Relaxed crystal structures

CoF4 (I-43m), relaxed in r2SCAN+U:
{"group": "I-43m", "cell": {"a": 5.392}, "sites": [["Co", "2a", 0, 0, 0], ["F", "8c", 0.1852, 0.1852, 0.1852]]}

CoSiF8 (P-43m), relaxed in r2SCAN+U:
{"group": "P-43m", "cell": {"a": 5.422}, "sites": [["Co", "1a", 0, 0, 0], ["Si", "1b", 0.5, 0.5, 0.5], ["F", "4e", 0.1838, 0.1838, 0.1838], ["F", "4e", 0.6664, 0.6664, 0.6664]]}

Co(BF4)F3 (Cmm2), relaxed in r2SCAN+U:
{"group": "Cmm2", "cell": {"a": 6.179, "b": 8.301, "c": 5.08}, "sites": [["Co", "2a", 0, 0, 0], ["B", "2b", 0, 0.5, 0.1812], ["F", "2a", 0, 0, 0.3397], ["F", "4e", 0, 0.179, 0.8285], ["F", "4d", 0.3176, 0, -0.0076], ["F", "4e", 0, 0.3618, 0.3183]]}

CoTiF8 (Imm2), relaxed in r2SCAN+U:
{"group": "Imm2", "cell": {"a": 6.236, "b": 6.454, "c": 5.892}, "sites": [["Co", "2a", 0, 0, 0], ["Ti", "2b", 0, 0.5, 0.2276], ["F", "4c", 0.2859, 0, 0.5386], ["F", "4c", 0.2946, 0, 0.9958], ["F", "4d", 0, 0.1949, 0.8071], ["F", "4d", 0, 0.1972, 0.2331]]}

CoSnF8 (C2), relaxed in r2SCAN+U:
{"group": "C2", "cell": {"a": 8.922, "b": 5.978, "c": 6.263, "beta": 132.45}, "sites": [["Co", "2a", 0, 0, 0], ["Sn", "2b", 0, 0.2747, 0.5], ["F", "4c", 0.9897, 0.0036, 0.6943], ["F", "4c", 0.1901, 0.7685, 0.1747], ["F", "4c", 0.1928, 0.1875, 0.1758], ["F", "4c", 0.0212, 0.4732, 0.2866]]}

CoGeF8 (P-43m), relaxed in r2SCAN+U:
{"group": "P-43m", "cell": {"a": 5.395}, "sites": [["Co", "1a", 0, 0, 0], ["Ge", "1b", 0.5, 0.5, 0.5], ["F", "4e", 0.185, 0.185, 0.185], ["F", "4e", 0.6811, 0.6811, 0.6811]]}
